Relaxed structures: Hf2CoSi2

In Hf2CoSi2, one Si atom in 12 (next to 3 Co, 5 Hf and 1 Si) was replaced by Ge or Bi. All runs used one cell of 30 atoms, in which the atoms and the lattice relaxed.

Hf2CoSi2 (C2/m), relaxed in SG4 (VASP):
{"group": "C2/m", "cell": {"a": 9.7, "b": 3.837, "c": 9.271, "beta": 118.47}, "sites": [["Co", "4i", 0.2227, 0.5, 0.871], ["Hf", "4i", 0.0032, 0, 0.1758], ["Hf", "4i", 0.1874, 0, 0.6016], ["Si", "4i", 0.0141, 0.5, 0.3766], ["Si", "4i", 0.1432, 0.5, 0.0694]]}

Hf2CoSi2 (C2/m), relaxed in HSE06 (our DFT code):
{"group": "C2/m", "cell": {"a": 9.788, "b": 3.844, "c": 9.317, "beta": 118.87}, "sites": [["Co", "4i", 0.2259, 0.5, 0.88], ["Hf", "4i", 0.0031, 0, 0.1764], ["Hf", "4i", 0.1883, 0, 0.6002], ["Si", "4i", 0.0106, 0.5, 0.3747], ["Si", "4i", 0.1435, 0.5, 0.0712]]}

Ge substituting for Si (next to 3 Co, 5 Hf and 1 Si) in Hf2CoSi2 (C2/m), 1 in 12, relaxed in r2SCAN (our DFT code):
30
Lattice="4.883 -5.7889 -0.0008 -4.883 -5.7889 0.0008 4.4566 0 -8.1915" pbc="T T T"
Si 5.548 -9.65 -7.618
Si 5.58 -5.789 -7.602
Si 5.548 -1.928 -7.618
Co 6.599 -7.724 -7.161
Co 6.599 -3.854 -7.161
Co 1.675 -5.789 -7.092
Hf 3.703 -7.725 -6.745
Hf -1.173 -5.789 -6.748
Hf 3.703 -3.853 -6.745
Si 2.901 -9.647 -5.116
Si 2.913 -5.789 -5.102
Si 2.901 -1.931 -5.116
Hf 0.843 -7.71 -4.922
Hf 5.723 -5.789 -4.922
Hf 0.843 -3.868 -4.922
Hf 3.611 -7.726 -3.268
Hf -1.276 -5.789 -3.29
Hf 3.611 -3.852 -3.268
Si 1.546 -9.651 -3.091
Si 1.551 -5.789 -3.072
Si 1.546 -1.927 -3.091
Hf 0.767 -7.738 -1.443
Hf 5.638 -5.789 -1.442
Hf 0.767 -3.84 -1.443
Co -2.16 -7.771 -1.057
Co -2.16 -3.807 -1.057
Co 2.745 -5.789 -1.037
Si -1.08 -9.657 -0.572
Ge -1.082 -5.789 -0.579
Si -1.08 -1.92 -0.572

Ge substituting for Si (next to 3 Co, 5 Hf and 1 Si) in Hf2CoSi2 (C2/m), 1 in 12, relaxed in PBEsol (our DFT code):
30
Lattice="4.8498 -5.7739 0.0041 -4.8498 -5.7739 -0.0041 4.418 0 -8.1598" pbc="T T T"
Si 5.512 -9.626 -7.595
Si 5.54 -5.774 -7.579
Si 5.512 -1.922 -7.595
Co 6.54 -7.704 -7.105
Co 6.54 -3.844 -7.105
Co 1.648 -5.774 -7.034
Hf 3.676 -7.703 -6.717
Hf -1.166 -5.774 -6.725
Hf 3.676 -3.845 -6.717
Si 2.89 -9.622 -5.094
Si 2.904 -5.774 -5.077
Si 2.89 -1.925 -5.094
Hf 0.841 -7.69 -4.91
Hf 5.689 -5.774 -4.904
Hf 0.841 -3.857 -4.91
Hf -1.28 -5.774 -3.272
Hf 3.574 -7.705 -3.249
Hf 3.574 -3.843 -3.249
Si 1.517 -9.625 -3.083
Si 1.522 -5.774 -3.064
Si 1.517 -1.923 -3.083
Hf 0.753 -7.715 -1.439
Hf 5.596 -5.774 -1.434
Hf 0.753 -3.833 -1.439
Co -2.137 -7.752 -1.087
Co 2.732 -5.774 -1.058
Co -2.137 -3.795 -1.087
Si -1.079 -9.634 -0.564
Ge -1.09 -5.774 -0.566
Si -1.079 -1.914 -0.564

Ge substituting for Si (next to 3 Co, 5 Hf and 1 Si) in Hf2CoSi2 (C2/m), 1 in 12, relaxed in SG4 (VASP):
30
Lattice="4.8455 -5.7766 0.0046 -4.8455 -5.7766 -0.0046 4.4132 0 -8.1652" pbc="T T T"
Si 5.505 -9.63 -7.601
Si 5.532 -5.777 -7.584
Si 5.505 -1.923 -7.601
Co 6.533 -7.707 -7.107
Co 6.533 -3.846 -7.107
Co 1.644 -5.777 -7.035
Hf 3.668 -7.706 -6.723
Hf -1.169 -5.777 -6.732
Hf 3.668 -3.847 -6.723
Si 2.887 -9.627 -5.095
Si 2.9 -5.777 -5.077
Si 2.887 -1.926 -5.095
Hf 0.84 -7.694 -4.914
Hf 5.684 -5.777 -4.908
Hf 0.84 -3.859 -4.914
Hf -1.28 -5.777 -3.273
Hf 3.57 -7.709 -3.25
Hf 3.57 -3.845 -3.25
Si 1.515 -9.629 -3.087
Si 1.521 -5.777 -3.068
Si 1.515 -1.924 -3.087
Hf 0.756 -7.718 -1.438
Hf 5.595 -5.777 -1.432
Hf 0.756 -3.835 -1.438
Co -2.132 -7.757 -1.091
Co 2.731 -5.777 -1.061
Co -2.132 -3.797 -1.091
Si -1.075 -9.639 -0.564
Ge -1.089 -5.777 -0.566
Si -1.075 -1.915 -0.564

Ge substituting for Si (next to 3 Co, 5 Hf and 1 Si) in Hf2CoSi2 (C2/m), 1 in 12, relaxed in HSE06 (our DFT code):
30
Lattice="4.8984 -5.782 -0.0086 -4.8984 -5.782 0.0086 4.4838 0 -8.1781" pbc="T T T"
Si 5.569 -9.637 -7.596
Si 5.604 -5.782 -7.581
Si 5.569 -1.927 -7.596
Co 6.634 -7.713 -7.202
Co 6.634 -3.85 -7.202
Co 1.7 -5.782 -7.142
Hf 3.721 -7.716 -6.733
Hf -1.168 -5.782 -6.724
Hf 3.721 -3.848 -6.733
Si 2.905 -9.636 -5.118
Si 2.917 -5.782 -5.109
Si 2.905 -1.928 -5.118
Hf 0.847 -7.7 -4.903
Hf 5.74 -5.782 -4.911
Hf 0.847 -3.864 -4.903
Hf 3.636 -7.719 -3.273
Hf -1.265 -5.782 -3.288
Hf 3.636 -3.844 -3.273
Si 1.57 -9.641 -3.074
Si 1.578 -5.782 -3.056
Si 1.57 -1.923 -3.074
Hf 0.777 -7.728 -1.444
Hf 5.66 -5.782 -1.45
Hf 0.777 -3.835 -1.444
Co -2.175 -7.758 -0.995
Co 2.752 -5.782 -0.984
Co -2.175 -3.806 -0.995
Si -1.082 -9.643 -0.58
Ge -1.068 -5.782 -0.593
Si -1.082 -1.921 -0.58

Bi substituting for Si (next to 3 Co, 5 Hf and 1 Si) in Hf2CoSi2 (C2/m), 1 in 12, relaxed in r2SCAN (our DFT code):
30
Lattice="4.8752 -5.8686 0.0069 -4.8752 -5.8686 -0.0069 4.4368 0 -8.29" pbc="T T T"
Si 5.592 -9.803 -7.734
Si 5.686 -5.869 -7.66
Si 5.592 -1.934 -7.734
Co 6.586 -7.843 -7.224
Co 6.586 -3.894 -7.224
Co 1.51 -5.869 -6.896
Hf 3.717 -7.872 -6.767
Hf -1.153 -5.869 -6.836
Hf 3.717 -3.865 -6.767
Si 2.89 -9.785 -5.184
Si 2.89 -1.952 -5.184
Si 2.94 -5.869 -5.116
Hf 0.838 -7.801 -4.996
Hf 5.71 -5.869 -4.981
Hf 0.838 -3.936 -4.996
Hf -1.304 -5.869 -3.407
Hf 3.589 -7.834 -3.298
Hf 3.589 -3.904 -3.298
Si 1.507 -9.784 -3.173
Si 1.507 -1.954 -3.173
Si 1.524 -5.869 -3.095
Hf 0.791 -7.888 -1.471
Hf 5.584 -5.869 -1.494
Hf 0.791 -3.849 -1.471
Co -2.175 -8.051 -1.214
Co -2.175 -3.687 -1.214
Co 2.74 -5.869 -1.086
Si -1.06 -9.825 -0.562
Si -1.06 -1.912 -0.562
Bi -1.238 -5.869 -0.531

Bi substituting for Si (next to 3 Co, 5 Hf and 1 Si) in Hf2CoSi2 (C2/m), 1 in 12, relaxed in PBEsol (our DFT code):
30
Lattice="4.8473 -5.8469 0.0122 -4.8473 -5.8469 -0.0122 4.4024 0 -8.2516" pbc="T T T"
Si 5.555 -9.769 -7.7
Si 5.555 -1.924 -7.7
Si 5.654 -5.847 -7.631
Co 6.536 -7.82 -7.167
Co 6.536 -3.874 -7.167
Co 1.496 -5.847 -6.86
Hf -1.156 -5.847 -6.807
Hf 3.697 -7.84 -6.734
Hf 3.697 -3.854 -6.734
Si 2.877 -9.747 -5.156
Si 2.877 -1.946 -5.156
Si 2.927 -5.847 -5.092
Hf 0.831 -7.776 -4.977
Hf 5.678 -5.847 -4.96
Hf 0.831 -3.918 -4.977
Hf -1.305 -5.847 -3.39
Hf 3.558 -7.803 -3.278
Hf 3.558 -3.891 -3.278
Si 1.483 -9.749 -3.16
Si 1.483 -1.945 -3.16
Si 1.498 -5.847 -3.089
Hf 0.78 -7.855 -1.465
Hf 5.546 -5.847 -1.483
Hf 0.78 -3.839 -1.465
Co -2.16 -8.013 -1.224
Co -2.16 -3.68 -1.224
Co 2.73 -5.847 -1.105
Si -1.058 -9.787 -0.555
Si -1.058 -1.906 -0.555
Bi -1.23 -5.847 -0.526

Bi substituting for Si (next to 3 Co, 5 Hf and 1 Si) in Hf2CoSi2 (C2/m), 1 in 12, relaxed in SG4 (VASP):
30
Lattice="4.8452 -5.8465 0.0132 -4.8452 -5.8465 -0.0132 4.3988 0 -8.2544" pbc="T T T"
Si 5.548 -9.769 -7.703
Si 5.548 -1.924 -7.703
Si 5.645 -5.846 -7.634
Co 6.53 -7.82 -7.168
Co 6.53 -3.873 -7.168
Co 1.494 -5.846 -6.865
Hf -1.16 -5.846 -6.812
Hf 3.69 -7.839 -6.738
Hf 3.69 -3.854 -6.738
Si 2.873 -9.747 -5.156
Si 2.873 -1.946 -5.156
Si 2.923 -5.846 -5.092
Hf 0.83 -7.775 -4.98
Hf 5.674 -5.846 -4.962
Hf 0.83 -3.918 -4.98
Hf -1.305 -5.846 -3.389
Hf 3.556 -7.803 -3.277
Hf 3.556 -3.89 -3.277
Si 1.483 -9.748 -3.162
Si 1.483 -1.945 -3.162
Si 1.498 -5.846 -3.092
Hf 0.784 -7.853 -1.464
Hf 5.546 -5.846 -1.481
Hf 0.784 -3.84 -1.464
Co -2.158 -8.011 -1.225
Co -2.158 -3.682 -1.225
Co 2.73 -5.846 -1.106
Si -1.056 -9.786 -0.555
Si -1.056 -1.907 -0.555
Bi -1.228 -5.846 -0.527

Bi substituting for Si (next to 3 Co, 5 Hf and 1 Si) in Hf2CoSi2 (C2/m), 1 in 12, relaxed in HSE06 (our DFT code):
30
Lattice="4.8729 -5.8722 -0.0018 -4.8729 -5.8722 0.0018 4.4494 0 -8.2835" pbc="T T T"
Si 5.61 -9.81 -7.732
Si 5.685 -5.872 -7.658
Si 5.61 -1.935 -7.732
Co 6.589 -7.839 -7.257
Co 6.589 -3.906 -7.257
Co 1.524 -5.872 -6.899
Hf 3.719 -7.874 -6.764
Hf -1.122 -5.872 -6.82
Hf 3.719 -3.871 -6.764
Si 2.89 -9.794 -5.195
Si 2.89 -1.95 -5.195
Si 2.946 -5.872 -5.122
Hf 0.849 -7.804 -4.982
Hf 5.718 -5.872 -4.978
Hf 0.849 -3.941 -4.982
Hf -1.298 -5.872 -3.397
Hf 3.597 -7.841 -3.306
Hf 3.597 -3.904 -3.306
Si 1.524 -9.787 -3.155
Si 1.524 -1.957 -3.155
Si 1.539 -5.872 -3.076
Hf 0.786 -7.892 -1.467
Hf 5.588 -5.872 -1.508
Hf 0.786 -3.852 -1.467
Co -2.159 -8.063 -1.188
Co -2.159 -3.681 -1.188
Co 2.728 -5.872 -1.051
Si -1.062 -9.837 -0.564
Si -1.062 -1.907 -0.564
Bi -1.254 -5.872 -0.525
